Relaxed surfaces of AuAlF8 (P-1)

Miller indices refer to the conventional cell with roughly a = 4.9 Å, b = 5.0 Å, c = 10.6 Å, alpha = 102.8°, beta = 90.0°, gamma = 90.3°. A slab's termination, or an adsorbate's site, needn't be the most stable one. Unless it was free, the lattice is the bulk crystal's, which may come from another functional.

A (001) slab (2 Al, 2 Au and 16 F atoms), relaxed in r2SCAN+rVV10:
20
Lattice="4.8608 0 0 -0.0229 4.9592 0 0 0 23.0696" pbc="T T F"
F 0.442 2.702 7.096
F 1.937 4.881 7.094
Au 1.19 3.792 8.402
F 4.518 4.921 8.447
F 2.725 2.669 8.458
F 2.014 0.051 9.765
F 0.397 2.57 9.768
F 3.398 1.593 11.214
F 3.844 4.076 11.271
Al 2.416 0.135 11.535
Al 4.835 2.615 11.535
F 0.966 1.154 11.798
F 1.412 3.637 11.856
F 2.818 0.22 13.305
F 4.413 2.66 13.302
F 0.292 0.309 14.622
F 2.084 2.561 14.612
Au 3.62 1.438 14.667
F 2.872 0.349 15.975
F 4.367 2.528 15.973

A (001) slab (4 Al, 4 Au and 32 F atoms), relaxed in r2SCAN+rVV10 with the first 26 atoms held:
40
Lattice="4.8608 0 0 -0.0229 4.9592 0 0 0 33.4139" pbc="T T F"
F 3.399 1.591 11.214
F 3.842 4.074 11.26
Al 2.416 0.135 11.535
Al 4.835 2.615 11.535
F 0.967 1.156 11.81
F 1.41 3.639 11.856
F 2.83 0.209 13.302
F 4.404 2.669 13.299
F 0.299 0.32 14.614
F 2.074 2.55 14.598
Au 3.619 1.438 14.662
F 2.882 0.325 15.96
F 4.353 2.554 15.957
F 0.454 0.332 17.457
F 1.925 2.561 17.454
F 2.733 0.336 18.816
Au 1.188 1.448 18.752
F 4.508 2.566 18.8
F 0.404 0.217 20.115
F 1.977 2.677 20.112
F 3.84 1.73 21.604
F 3.374 4.207 21.558
Al 4.833 0.271 21.879
Al 2.391 2.75 21.879
F 1.408 1.294 22.2
F 0.942 3.771 22.154
F 0.444 2.701 7.096
F 1.937 4.884 7.095
Au 1.19 3.793 8.402
F 4.517 4.921 8.448
F 2.727 2.67 8.459
F 2.011 0.052 9.766
F 0.399 2.569 9.768
F 4.408 0.317 23.646
F 2.796 2.834 23.648
F 2.08 0.216 24.955
F 0.268 2.924 24.966
Au 3.594 4.052 25.012
F 4.363 0.185 26.317
F 2.847 2.962 26.319
